Relaxed structures from a DFT study of interstitial C at the coincidence interface of Si-terminated CoSi2(111) with two sheets of graphene

They can include metastable forms and reference structures, such as a clean host or a free molecule. Learned potentials proposed many of the starting structures, and made any amorphous part.

A slab (C85Co36Si72), relaxed in r2SCAN+rVV10 with the first 69 atoms held:
193
Lattice="5.6295 9.7506 0 -11.259 0 0 0 0 30.24" pbc="T T F"
C -9.938 0.454 9.83
C -2.432 0.453 9.834
C -4.844 0.918 9.834
C -1.091 0.918 9.83
C -7.257 1.382 9.833
C -3.504 1.382 9.837
C -9.669 1.847 9.827
C -5.916 1.847 9.832
C -8.33 2.31 9.832
C -0.823 2.311 9.827
C -3.235 2.775 9.834
C 0.517 2.775 9.83
C -5.648 3.239 9.827
C -1.894 3.239 9.832
C -8.061 3.704 9.834
C -4.308 3.704 9.83
C -6.72 4.168 9.83
C 0.786 4.169 9.834
C -1.627 4.632 9.833
C 2.126 4.632 9.837
C -4.04 5.097 9.827
C -0.287 5.098 9.832
C -6.452 5.561 9.827
C -2.7 5.56 9.832
C -5.112 6.025 9.83
C 2.394 6.025 9.834
C -0.019 6.489 9.827
C 3.735 6.489 9.832
C -2.432 6.954 9.834
C 1.321 6.954 9.83
C -4.844 7.419 9.834
C -1.091 7.419 9.83
C -3.504 7.883 9.837
C 4.002 7.883 9.833
C -5.916 8.348 9.832
C 1.59 8.347 9.827
C -0.823 8.812 9.827
C 2.929 8.811 9.832
C -3.236 9.276 9.834
C 0.517 9.275 9.83
C -1.895 9.74 9.832
C 5.611 9.74 9.827
Si -9.134 0.296 13.237
Si -5.378 0.299 13.237
Si -1.629 0.3 13.237
Si -3.504 3.547 13.237
Si 0.252 3.55 13.237
Si -7.258 3.551 13.237
Si -5.378 6.8 13.237
Si -1.629 6.801 13.237
Si 2.125 6.797 13.237
Co -9.133 2.464 13.892
Co -5.382 2.466 13.892
Co -1.626 2.467 13.892
Co -7.255 5.717 13.892
Co -3.503 5.714 13.892
Co 0.248 5.716 13.892
Co -5.382 8.966 13.892
Co -1.626 8.968 13.892
Co 2.126 8.964 13.892
Si -7.257 1.382 14.658
Si -3.504 1.382 14.655
Si 0.249 1.382 14.657
Si -5.38 4.632 14.657
Si -1.627 4.632 14.658
Si 2.126 4.632 14.655
Si -3.504 7.883 14.655
Si 0.249 7.883 14.657
Si 4.002 7.883 14.658
C -1.574 8.59 4.784
C -2.305 8.337 6.077
C -0.844 8.841 6.074
C -6.253 0.503 6.355
C -8.692 0.925 6.382
C -7.329 1.395 6.382
C -1.45 6.032 6.382
C -0.087 6.503 6.381
C -2.526 6.924 6.355
C 0.205 7.869 6.355
C -3.354 9.309 6.356
C -3.848 0.002 6.462
C -0.109 0.004 6.507
C -2.52 0.464 6.503
C -4.922 0.939 6.459
C 0.164 1.395 6.495
C -9.758 1.858 6.464
C -2.247 1.859 6.512
C -4.655 2.327 6.512
C -0.909 2.326 6.505
C -7.068 2.787 6.469
C -3.315 2.786 6.519
C -5.731 3.25 6.505
C 1.774 3.251 6.481
C -8.141 3.714 6.487
C -0.638 3.713 6.487
C -3.048 4.178 6.505
C 0.707 4.176 6.482
C -5.464 4.642 6.518
C -1.711 4.641 6.47
C -7.87 5.102 6.505
C -4.124 5.1 6.512
C -6.532 5.568 6.511
C 0.979 5.57 6.463
C 2.316 6.032 6.494
C -3.857 6.489 6.459
C -6.259 6.964 6.503
C -4.931 7.426 6.462
C 2.59 7.424 6.506
C 3.925 7.894 6.515
C 1.52 8.35 6.458
C -4.669 8.828 6.459
C 4.185 9.284 6.515
Si -9.134 2.464 16.178
Si -5.382 2.464 16.178
Si -1.628 2.464 16.178
Si -7.258 5.714 16.178
Si -3.505 5.714 16.178
Si 0.248 5.714 16.178
Si -5.382 8.964 16.178
Si -1.628 8.965 16.178
Si 2.124 8.964 16.178
Co -7.257 1.381 16.955
Co -3.504 1.381 16.953
Co 0.249 1.381 16.954
Co -5.381 4.631 16.954
Co -1.628 4.631 16.955
Co 2.125 4.631 16.953
Co -3.504 7.881 16.953
Co 0.249 7.881 16.954
Co 4.002 7.881 16.955
Si -9.134 0.297 17.687
Si -5.381 0.298 17.687
Si -1.628 0.298 17.687
Si -7.257 3.548 17.687
Si -3.504 3.548 17.687
Si 0.249 3.548 17.687
Si -5.381 6.798 17.687
Si -1.628 6.798 17.687
Si 2.125 6.798 17.687
Si -7.27 1.369 19.256
Si -3.517 1.369 19.255
Si 0.236 1.369 19.256
Si -5.394 4.62 19.256
Si -1.641 4.619 19.256
Si 2.112 4.62 19.255
Si -3.517 7.87 19.255
Si 0.236 7.87 19.256
Si 3.989 7.87 19.256
Co -9.147 0.286 19.988
Co -5.394 0.286 19.988
Co -1.641 0.286 19.988
Co -7.27 3.536 19.988
Co -3.517 3.536 19.988
Co 0.236 3.536 19.988
Co -5.394 6.786 19.988
Co -1.641 6.786 19.988
Co 2.112 6.786 19.988
Si -9.146 2.453 20.762
Si -5.393 2.453 20.762
Si -1.64 2.453 20.762
Si -7.27 5.704 20.762
Si -3.517 5.703 20.762
Si 0.236 5.703 20.762
Si -5.393 8.954 20.762
Si -1.64 8.954 20.762
Si 2.113 8.954 20.762
Si -9.147 0.285 22.29
Si -5.394 0.285 22.29
Si -1.641 0.285 22.29
Si -7.271 3.535 22.29
Si -3.518 3.535 22.29
Si 0.235 3.535 22.29
Si -5.394 6.785 22.29
Si -1.641 6.785 22.29
Si 2.112 6.785 22.29
Co -9.148 2.451 23.045
Co -5.395 2.451 23.045
Co -1.641 2.451 23.045
Co -7.271 5.701 23.045
Co -3.518 5.701 23.045
Co 0.235 5.701 23.045
Co -5.395 8.951 23.045
Co -1.642 8.951 23.045
Co 2.111 8.951 23.045
Si -7.272 1.367 23.7
Si -3.519 1.367 23.7
Si 0.234 1.367 23.7
Si -5.395 4.618 23.7
Si -1.642 4.618 23.7
Si 2.111 4.618 23.7
Si -3.518 7.868 23.7
Si 0.235 7.868 23.7
Si 3.987 7.868 23.7

A slab (C85Co36Si72), relaxed in r2SCAN+rVV10 with the first 69 atoms held:
193
Lattice="5.6295 9.7506 0 -11.259 0 0 0 0 30.24" pbc="T T F"
C -9.938 0.454 9.83
C -2.432 0.453 9.834
C -4.844 0.918 9.834
C -1.091 0.918 9.83
C -7.257 1.382 9.833
C -3.504 1.382 9.837
C -9.669 1.847 9.827
C -5.916 1.847 9.832
C -8.33 2.31 9.832
C -0.823 2.311 9.827
C -3.235 2.775 9.834
C 0.517 2.775 9.83
C -5.648 3.239 9.827
C -1.894 3.239 9.832
C -8.061 3.704 9.834
C -4.308 3.704 9.83
C -6.72 4.168 9.83
C 0.786 4.169 9.834
C -1.627 4.632 9.833
C 2.126 4.632 9.837
C -4.04 5.097 9.827
C -0.287 5.098 9.832
C -6.452 5.561 9.827
C -2.7 5.56 9.832
C -5.112 6.025 9.83
C 2.394 6.025 9.834
C -0.019 6.489 9.827
C 3.735 6.489 9.832
C -2.432 6.954 9.834
C 1.321 6.954 9.83
C -4.844 7.419 9.834
C -1.091 7.419 9.83
C -3.504 7.883 9.837
C 4.002 7.883 9.833
C -5.916 8.348 9.832
C 1.59 8.347 9.827
C -0.823 8.812 9.827
C 2.929 8.811 9.832
C -3.236 9.276 9.834
C 0.517 9.275 9.83
C -1.895 9.74 9.832
C 5.611 9.74 9.827
Si -9.134 0.296 13.237
Si -5.378 0.299 13.237
Si -1.629 0.3 13.237
Si -3.504 3.547 13.237
Si 0.252 3.55 13.237
Si -7.258 3.551 13.237
Si -5.378 6.8 13.237
Si -1.629 6.801 13.237
Si 2.125 6.797 13.237
Co -9.133 2.464 13.892
Co -5.382 2.466 13.892
Co -1.626 2.467 13.892
Co -7.255 5.717 13.892
Co -3.503 5.714 13.892
Co 0.248 5.716 13.892
Co -5.382 8.966 13.892
Co -1.626 8.968 13.892
Co 2.126 8.964 13.892
Si -7.257 1.382 14.658
Si -3.504 1.382 14.655
Si 0.249 1.382 14.657
Si -5.38 4.632 14.657
Si -1.627 4.632 14.658
Si 2.126 4.632 14.655
Si -3.504 7.883 14.655
Si 0.249 7.883 14.657
Si 4.002 7.883 14.658
C -9.951 0.426 6.462
C -6.198 0.426 6.462
C -8.61 0.89 6.462
C -1.104 0.89 6.462
C -3.517 1.355 6.462
C 0.236 1.355 6.462
C -5.93 1.819 6.462
C -2.177 1.819 6.462
C -8.342 2.284 6.462
C -4.589 2.283 6.462
C -7.002 2.748 6.462
C 0.504 2.748 6.462
C -1.909 3.212 6.462
C 1.844 3.212 6.462
C -4.321 3.676 6.462
C -0.568 3.676 6.462
C -6.734 4.141 6.462
C -2.981 4.141 6.462
C -5.394 4.605 6.462
C 2.113 4.605 6.462
C -7.806 5.069 6.462
C -0.3 5.069 6.462
C -2.713 5.534 6.462
C 1.04 5.534 6.462
C -5.125 5.998 6.462
C -1.372 5.998 6.462
C -3.785 6.462 6.462
C 3.721 6.462 6.462
C -6.198 6.926 6.462
C 1.308 6.927 6.462
C -1.104 7.391 6.462
C 2.649 7.391 6.462
C -3.517 7.855 6.462
C 0.236 7.855 6.462
C -5.929 8.32 6.462
C -2.177 8.319 6.462
C -4.589 8.784 6.462
C 2.917 8.784 6.462
C 0.504 9.248 6.462
C 4.257 9.248 6.462
C -1.908 9.712 6.462
C 1.845 9.712 6.462
Si -9.14 2.466 16.179
Si -5.378 2.465 16.177
Si -1.628 2.464 16.18
Si -7.259 5.719 16.179
Si -3.5 5.711 16.178
Si 0.245 5.712 16.179
Si -5.383 8.964 16.181
Si -1.629 8.961 16.177
Si 2.124 8.963 16.182
Co -7.258 1.38 16.943
Co 2.123 4.634 16.95
Co -3.504 1.382 16.956
Co 0.246 1.381 16.957
Co -5.379 4.632 16.951
Co -1.625 4.628 16.951
Co -3.502 7.878 16.954
Co 0.244 7.877 16.96
Co 4.001 7.885 16.964
Si -9.133 0.297 17.684
Si -5.382 0.298 17.682
Si -1.629 0.302 17.709
Si -7.258 3.547 17.672
Si -3.503 3.55 17.708
Si 0.249 3.549 17.71
Si -5.381 6.798 17.69
Si -1.63 6.791 17.71
Si 2.124 6.8 17.699
Si -7.266 1.368 19.236
Si -5.381 4.631 19.25
Si -1.633 4.615 19.241
Si 2.115 4.63 19.247
Si -3.52 1.382 19.255
Si 0.246 1.381 19.255
Si -3.514 7.858 19.257
Si 0.222 7.859 19.263
Si 3.981 7.897 19.268
Co -9.134 0.274 19.981
Co -5.399 0.279 19.977
Co -1.639 0.325 20.022
Co -7.261 3.543 19.966
Co -3.505 3.547 20.014
Co 0.248 3.548 20.022
Co -5.399 6.797 19.991
Co -1.65 6.759 20.022
Co 2.103 6.793 20.007
Si -9.105 2.431 20.728
Si -5.399 2.445 20.743
Si -1.634 2.482 20.802
Si -7.274 5.704 20.759
Si -3.535 5.707 20.805
Si 0.237 5.711 20.791
Si -1.636 8.934 20.773
Si -5.391 8.97 20.764
Si 2.113 8.972 20.764
Si -9.123 0.275 22.277
Si -5.405 0.277 22.271
Si -1.64 0.387 22.33
Si -7.27 3.534 22.253
Si 0.342 3.47 22.251
Si -3.58 3.561 22.273
Si -1.695 6.745 22.311
Si -5.451 6.831 22.278
Si 2.1 6.804 22.3
Co -9.107 2.435 23.027
Co -5.411 2.438 23.027
Co -7.294 5.723 23.047
Co -5.421 8.989 23.048
Co 2.131 8.995 23.04
Co 0.239 5.674 23.121
Co -3.654 5.752 23.107
Co -1.633 8.896 23.067
Co -1.614 2.609 23.167
C -0.8 4.285 23.53
Si -7.261 1.333 23.703
Si -3.527 1.404 23.69
Si 0.291 1.361 23.711
Si -5.496 4.579 23.694
Si 2.186 4.585 23.726
Si -3.565 7.922 23.689
Si 0.288 7.885 23.674
Si 3.969 7.893 23.708
Si -2.406 4.435 24.346

A slab (C84Co36Si72), relaxed in r2SCAN+rVV10 with the first 69 atoms held:
192
Lattice="5.6295 9.7506 0 -11.259 0 0 0 0 30.24" pbc="T T F"
C -9.938 0.454 9.83
C -2.432 0.453 9.834
C -4.844 0.918 9.834
C -1.091 0.918 9.83
C -7.257 1.382 9.833
C -3.504 1.382 9.837
C -9.669 1.847 9.827
C -5.916 1.847 9.832
C -8.33 2.31 9.832
C -0.823 2.311 9.827
C -3.235 2.775 9.834
C 0.517 2.775 9.83
C -5.648 3.239 9.827
C -1.894 3.239 9.832
C -8.061 3.704 9.834
C -4.308 3.704 9.83
C -6.72 4.168 9.83
C 0.786 4.169 9.834
C -1.627 4.632 9.833
C 2.126 4.632 9.837
C -4.04 5.097 9.827
C -0.287 5.098 9.832
C -6.452 5.561 9.827
C -2.7 5.56 9.832
C -5.112 6.025 9.83
C 2.394 6.025 9.834
C -0.019 6.489 9.827
C 3.735 6.489 9.832
C -2.432 6.954 9.834
C 1.321 6.954 9.83
C -4.844 7.419 9.834
C -1.091 7.419 9.83
C -3.504 7.883 9.837
C 4.002 7.883 9.833
C -5.916 8.348 9.832
C 1.59 8.347 9.827
C -0.823 8.812 9.827
C 2.929 8.811 9.832
C -3.236 9.276 9.834
C 0.517 9.275 9.83
C -1.895 9.74 9.832
C 5.611 9.74 9.827
Si -9.134 0.296 13.237
Si -5.378 0.299 13.237
Si -1.629 0.3 13.237
Si -3.504 3.547 13.237
Si 0.252 3.55 13.237
Si -7.258 3.551 13.237
Si -5.378 6.8 13.237
Si -1.629 6.801 13.237
Si 2.125 6.797 13.237
Co -9.133 2.464 13.892
Co -5.382 2.466 13.892
Co -1.626 2.467 13.892
Co -7.255 5.717 13.892
Co -3.503 5.714 13.892
Co 0.248 5.716 13.892
Co -5.382 8.966 13.892
Co -1.626 8.968 13.892
Co 2.126 8.964 13.892
Si -7.257 1.382 14.658
Si -3.504 1.382 14.655
Si 0.249 1.382 14.657
Si -5.38 4.632 14.657
Si -1.627 4.632 14.658
Si 2.126 4.632 14.655
Si -3.504 7.883 14.655
Si 0.249 7.883 14.657
Si 4.002 7.883 14.658
C -7.426 0.079 6.458
C -3.673 0.079 6.458
C -9.839 0.543 6.458
C -6.086 0.543 6.458
C -8.499 1.007 6.458
C -0.992 1.007 6.458
C -3.405 1.472 6.458
C 0.348 1.472 6.458
C -5.818 1.936 6.458
C -2.065 1.936 6.458
C -8.23 2.401 6.458
C -4.477 2.4 6.458
C -6.89 2.865 6.458
C 0.616 2.865 6.458
C -9.303 3.329 6.458
C -1.797 3.329 6.458
C -4.209 3.793 6.458
C -0.456 3.793 6.458
C -6.622 4.258 6.458
C -2.869 4.258 6.458
C -5.282 4.722 6.458
C 2.225 4.722 6.458
C -7.694 5.186 6.458
C -0.188 5.186 6.458
C -2.601 5.651 6.458
C 1.152 5.651 6.458
C -5.013 6.115 6.458
C -1.261 6.115 6.458
C -7.426 6.579 6.458
C -3.673 6.579 6.458
C -6.086 7.044 6.458
C 1.42 7.044 6.458
C -0.992 7.508 6.458
C 2.761 7.508 6.458
C -3.405 7.972 6.458
C 0.348 7.972 6.458
C -5.818 8.437 6.458
C -2.065 8.436 6.458
C -4.477 8.901 6.458
C 3.029 8.901 6.458
C 0.616 9.365 6.458
C 4.369 9.365 6.458
Si -9.134 2.463 16.178
Si -5.382 2.464 16.178
Si -1.628 2.464 16.178
Si -7.257 5.714 16.178
Si -3.505 5.714 16.178
Si 0.248 5.714 16.178
Si -5.382 8.964 16.178
Si -1.628 8.964 16.178
Si 2.125 8.964 16.178
Co -7.257 1.381 16.955
Co -3.504 1.381 16.953
Co 0.249 1.381 16.954
Co -5.38 4.631 16.954
Co -1.627 4.631 16.955
Co 2.126 4.631 16.953
Co -3.504 7.881 16.953
Co 0.249 7.881 16.954
Co 4.002 7.881 16.955
Si -9.134 0.297 17.687
Si -5.38 0.298 17.687
Si -1.628 0.298 17.687
Si -7.257 3.548 17.687
Si -3.504 3.547 17.687
Si 0.249 3.548 17.687
Si -5.38 6.798 17.687
Si -1.628 6.798 17.687
Si 2.125 6.798 17.687
Si -7.27 1.369 19.256
Si -3.516 1.369 19.255
Si 0.236 1.369 19.256
Si -5.393 4.619 19.256
Si -1.64 4.619 19.256
Si 2.113 4.619 19.255
Si -3.516 7.869 19.255
Si 0.237 7.869 19.256
Si 3.99 7.869 19.256
Co -9.146 0.286 19.988
Co -5.393 0.286 19.988
Co -1.64 0.286 19.988
Co -7.27 3.536 19.988
Co -3.516 3.536 19.989
Co 0.237 3.536 19.989
Co -5.393 6.786 19.989
Co -1.64 6.786 19.989
Co 2.113 6.786 19.989
Si -9.145 2.453 20.762
Si -5.392 2.453 20.762
Si -1.639 2.453 20.762
Si -7.269 5.703 20.762
Si -3.516 5.703 20.762
Si 0.237 5.703 20.762
Si -5.392 8.954 20.762
Si -1.639 8.953 20.762
Si 2.114 8.953 20.762
Si -9.147 0.285 22.29
Si -5.394 0.285 22.29
Si -1.641 0.285 22.29
Si -7.27 3.535 22.29
Si -3.517 3.535 22.29
Si 0.236 3.535 22.29
Si -5.394 6.785 22.29
Si -1.641 6.785 22.29
Si 2.112 6.785 22.29
Co -9.147 2.45 23.045
Co -5.394 2.45 23.045
Co -1.641 2.45 23.045
Co -7.271 5.701 23.045
Co -3.518 5.701 23.045
Co 0.235 5.701 23.045
Co -5.394 8.951 23.045
Co -1.641 8.951 23.045
Co 2.112 8.951 23.045
Si -7.271 1.367 23.7
Si -3.518 1.367 23.701
Si 0.235 1.367 23.7
Si -5.395 4.617 23.7
Si -1.642 4.617 23.701
Si 2.112 4.617 23.701
Si -3.518 7.868 23.701
Si 0.235 7.867 23.7
Si 3.988 7.867 23.7

A slab (C85Co36Si72), relaxed in r2SCAN+rVV10 with the first 69 atoms held:
193
Lattice="5.6295 9.7506 0 -11.259 0 0 0 0 30.24" pbc="T T F"
C -9.938 0.454 9.83
C -2.432 0.453 9.834
C -4.844 0.918 9.834
C -1.091 0.918 9.83
C -7.257 1.382 9.833
C -3.504 1.382 9.837
C -9.669 1.847 9.827
C -5.916 1.847 9.832
C -8.33 2.31 9.832
C -0.823 2.311 9.827
C -3.235 2.775 9.834
C 0.517 2.775 9.83
C -5.648 3.239 9.827
C -1.894 3.239 9.832
C -8.061 3.704 9.834
C -4.308 3.704 9.83
C -6.72 4.168 9.83
C 0.786 4.169 9.834
C -1.627 4.632 9.833
C 2.126 4.632 9.837
C -4.04 5.097 9.827
C -0.287 5.098 9.832
C -6.452 5.561 9.827
C -2.7 5.56 9.832
C -5.112 6.025 9.83
C 2.394 6.025 9.834
C -0.019 6.489 9.827
C 3.735 6.489 9.832
C -2.432 6.954 9.834
C 1.321 6.954 9.83
C -4.844 7.419 9.834
C -1.091 7.419 9.83
C -3.504 7.883 9.837
C 4.002 7.883 9.833
C -5.916 8.348 9.832
C 1.59 8.347 9.827
C -0.823 8.812 9.827
C 2.929 8.811 9.832
C -3.236 9.276 9.834
C 0.517 9.275 9.83
C -1.895 9.74 9.832
C 5.611 9.74 9.827
Si -9.134 0.296 13.237
Si -5.378 0.299 13.237
Si -1.629 0.3 13.237
Si -3.504 3.547 13.237
Si 0.252 3.55 13.237
Si -7.258 3.551 13.237
Si -5.378 6.8 13.237
Si -1.629 6.801 13.237
Si 2.125 6.797 13.237
Co -9.133 2.464 13.892
Co -5.382 2.466 13.892
Co -1.626 2.467 13.892
Co -7.255 5.717 13.892
Co -3.503 5.714 13.892
Co 0.248 5.716 13.892
Co -5.382 8.966 13.892
Co -1.626 8.968 13.892
Co 2.126 8.964 13.892
Si -7.257 1.382 14.658
Si -3.504 1.382 14.655
Si 0.249 1.382 14.657
Si -5.38 4.632 14.657
Si -1.627 4.632 14.658
Si 2.126 4.632 14.655
Si -3.504 7.883 14.655
Si 0.249 7.883 14.657
Si 4.002 7.883 14.658
C -3.882 0.003 6.459
C -0.129 0.002 6.459
C -6.295 0.467 6.459
C -2.542 0.467 6.459
C -8.707 0.931 6.459
C -4.954 0.931 6.459
C -7.367 1.395 6.459
C 0.139 1.395 6.459
C -9.78 1.86 6.459
C -2.273 1.86 6.459
C -4.686 2.324 6.459
C -0.933 2.324 6.459
C -7.099 2.788 6.459
C -3.346 2.788 6.459
C -5.759 3.253 6.459
C 1.748 3.253 6.459
C -8.171 3.717 6.459
C -0.665 3.717 6.459
C -3.078 4.181 6.459
C 0.675 4.181 6.459
C -5.49 4.646 6.459
C -1.737 4.646 6.459
C -7.903 5.11 6.459
C -4.15 5.11 6.459
C -6.563 5.574 6.459
C 0.943 5.574 6.459
C -1.469 6.039 6.459
C 2.284 6.038 6.459
C -3.882 6.503 6.459
C -0.129 6.503 6.459
C -6.295 6.967 6.459
C -2.542 6.967 6.459
C -4.954 7.431 6.459
C 2.552 7.431 6.459
C 0.139 7.896 6.459
C 3.892 7.896 6.459
C -2.274 8.36 6.459
C 1.479 8.36 6.459
C -4.686 8.824 6.459
C -0.933 8.824 6.459
C -3.346 9.289 6.459
C 4.16 9.289 6.459
Si -9.136 2.462 16.181
Si -5.382 2.462 16.183
Si -1.625 2.463 16.18
Si -7.256 5.715 16.178
Si -3.506 5.715 16.179
Si 0.248 5.717 16.177
Si -5.381 8.964 16.179
Si -1.628 8.97 16.18
Si 2.125 8.969 16.179
Co -3.501 7.883 16.944
Co 3.999 7.882 16.946
Co -7.263 1.381 16.964
Co -3.499 1.381 16.961
Co 0.249 1.375 16.957
Co -5.381 4.631 16.957
Co -1.628 4.633 16.955
Co 2.126 4.633 16.953
Co 0.249 7.885 16.951
Si -9.136 0.295 17.718
Si -5.381 0.302 17.693
Si -1.627 0.295 17.718
Si -7.258 3.548 17.704
Si -3.504 3.548 17.705
Si 0.249 3.545 17.688
Si -5.38 6.799 17.693
Si -1.627 6.8 17.689
Si 2.124 6.799 17.688
Si -3.502 7.882 19.23
Si 3.988 7.881 19.232
Si -7.28 1.376 19.271
Si -3.492 1.376 19.27
Si 0.243 1.371 19.25
Si -5.386 4.628 19.252
Si -1.627 4.619 19.252
Si 2.115 4.619 19.251
Si 0.243 7.884 19.251
Co -9.161 0.277 20.038
Co -5.386 0.302 19.989
Co -1.611 0.276 20.037
Co -7.267 3.544 20.014
Co -3.504 3.543 20.014
Co 0.243 3.531 19.989
Co -5.386 6.821 19.992
Co -1.637 6.799 19.99
Co 2.123 6.799 19.99
Si 0.242 5.705 20.741
Si -1.627 2.449 20.787
Si -9.145 2.45 20.787
Si -5.386 2.465 20.794
Si -7.301 5.7 20.763
Si -3.472 5.7 20.764
Si -5.386 8.957 20.799
Si -1.625 8.964 20.763
Si 2.111 8.964 20.763
Si -5.387 6.549 22.118
Si -9.197 0.251 22.329
Si -5.386 0.307 22.294
Si -1.576 0.251 22.329
Si 0.244 3.546 22.276
Si -7.283 3.56 22.318
Si -3.489 3.56 22.319
Si -1.633 6.79 22.281
Si 2.12 6.79 22.28
C -5.386 9.224 22.909
Co 0.243 5.71 23.011
Co -9.157 2.416 23.073
Co -1.615 2.416 23.072
Co -5.386 2.485 23.095
Co -7.24 5.738 23.107
Co -3.533 5.739 23.107
Co -1.661 9 23.055
Co 2.148 8.999 23.055
Si 0.243 1.347 23.731
Si -7.236 1.409 23.698
Si -3.537 1.409 23.697
Si -1.632 4.623 23.696
Si 2.119 4.624 23.696
Si 0.243 7.889 23.651
Si -5.387 4.621 23.775
Co -5.386 7.534 23.967
Si -3.213 7.812 23.954
Si 3.701 7.81 23.953
